Relaxed point defects in ZnSiP2 (I-42d)

Each is one defect in a periodic cell, named by the atoms that it adds and removes. Nearby atoms may have rearranged, and its site needn't be the most stable one. Unless it was free, the lattice is the bulk crystal's, which may come from another functional.

One Zn vacancy (P32Si16Zn15, net moment 1.5 μB), relaxed in r2SCAN+rVV10:
63
Lattice="-10.7265 0 0 0 -10.7265 0 16.0898 16.0898 10.4406" pbc="T T T"
Si -8.06 -8.061 0.007
Zn -5.363 -5.363 0
Zn 0 -5.363 0.002
Si -2.666 -2.665 0.007
P -1.368 -1.272 1.187
P 1.368 1.272 1.187
P -6.788 -6.712 1.309
P -1.427 -6.706 1.308
P -3.938 -4.014 1.309
P 1.427 -4.021 1.308
P -6.787 -1.345 1.305
P -3.94 1.345 1.305
Si -2.678 -5.358 2.608
Si 2.678 -5.368 2.608
Zn -5.366 -2.677 2.618
Zn -0.013 -2.63 2.558
Si -2.653 -0.022 2.558
Si 2.653 0.022 2.558
Zn 0.013 2.63 2.558
Zn -5.361 2.677 2.618
P -1.334 -4.084 3.903
P 4.019 -4.114 3.918
P -4.009 -1.252 3.908
P 1.343 -1.247 3.899
P -1.343 1.247 3.899
P 4.009 1.252 3.908
P -4.019 4.114 3.918
P 1.334 4.084 3.903
Zn 2.68 -2.674 5.216
Si 0 0 5.21
Si 5.363 0 5.22
Zn -2.68 2.674 5.216
Zn 2.689 2.683 5.225
Si 0 5.363 5.22
Si 5.363 5.363 5.231
Zn 8.037 8.043 5.225
P 1.25 1.344 6.523
P 6.615 1.355 6.533
P 4.116 4.02 6.542
P 9.448 4.03 6.538
P 1.279 6.697 6.538
P 6.611 6.707 6.542
P 4.112 9.372 6.533
P 9.477 9.382 6.523
Si 10.721 2.686 7.833
Si 10.732 8.041 7.833
Zn 2.686 10.729 7.823
Zn 8.04 10.724 7.823
Si 5.385 2.71 7.883
Zn 7.994 5.35 7.883
Zn 2.733 5.377 7.883
Si 5.342 8.017 7.883
P 12.069 3.937 9.133
P 9.384 6.79 9.133
P 6.708 9.303 9.135
P 12.075 9.301 9.132
P 4.018 12.15 9.135
P 9.378 12.152 9.132
P 6.635 3.995 9.253
P 4.092 6.731 9.253
Zn 10.727 5.363 10.439
Si 13.425 8.03 10.434
Si 8.028 13.423 10.434
